Relaxed structures: Pmn21 Cu3AsS4(010) on P63/mmc MoTe2(0001)

1 cell of Cu3AsS4(010) on 4 of MoTe2(0001), with [001] along [1-100]; the film is strained by +0.6% and −3.3% in the plane and +1.6% along its normal. The learned potential PET-MAD placed the film on the substrate, for up to three pairs of terminations. DFT then relaxed up to 6 Å on each side of the interface, with the rest of the substrate held and the rest of the film rigid, and the same atoms of each slab alone.

The strained slab of Pmn21 Cu3AsS4(010) alone (8 As, 24 Cu and 32 S atoms), relaxed in r2SCAN+rVV10:
64
Lattice="0 6.1415 0 -7.0916 0 0 0 0 38.4" pbc="T T F"
S -5.295 2.661 7.194
S -1.76 2.661 7.192
Cu -5.233 4.71 7.915
Cu -1.821 4.71 7.913
S -7.073 5.868 8.218
As -7.074 1.978 8.31
Cu -3.527 2.061 8.461
S -3.527 5.927 8.598
Cu -7.074 5.023 10.348
S -7.074 2.761 10.428
S -3.526 2.785 10.625
As -3.524 5.034 10.654
Cu -5.345 1.899 11.614
Cu -1.709 1.903 11.623
S -5.356 5.79 11.682
S -1.694 5.792 11.688
S -5.298 2.727 13.732
S -1.76 2.732 13.741
Cu -5.27 4.982 13.8
Cu -1.779 4.992 13.813
As -7.072 1.956 14.854
Cu -3.534 1.964 14.943
S -7.058 5.854 14.85
S -3.528 5.845 14.977
S -7.075 2.778 16.931
Cu -7.075 5.041 16.97
S -3.513 2.785 17.058
As -3.527 5.032 17.059
Cu -5.328 1.923 18.095
Cu -1.726 1.917 18.112
S -5.307 5.804 18.173
S -1.75 5.801 18.179
S -5.298 2.727 20.219
S -1.76 2.732 20.227
Cu -5.27 4.982 20.287
Cu -1.779 4.992 20.3
As -7.072 1.956 21.34
S -7.058 5.854 21.337
Cu -3.534 1.964 21.43
S -3.528 5.845 21.464
S -7.075 2.778 23.418
S -3.513 2.785 23.545
Cu -7.075 5.041 23.457
As -3.527 5.032 23.545
Cu -5.328 1.923 24.582
Cu -1.726 1.917 24.599
S -5.307 5.804 24.66
S -1.75 5.801 24.666
S -5.25 2.732 26.697
S -1.804 2.73 26.706
Cu -5.244 4.987 26.776
Cu -1.804 4.983 26.78
As -7.07 1.965 27.725
S -7.072 5.861 27.764
Cu -3.529 1.954 28.034
S -3.527 5.824 27.986
S -7.077 2.864 29.773
Cu -7.069 5.186 29.937
As -3.529 5.013 30.096
S -3.532 2.756 30.198
Cu -5.401 1.616 30.465
Cu -1.663 1.613 30.459
S -5.286 5.725 31.231
S -1.768 5.722 31.226
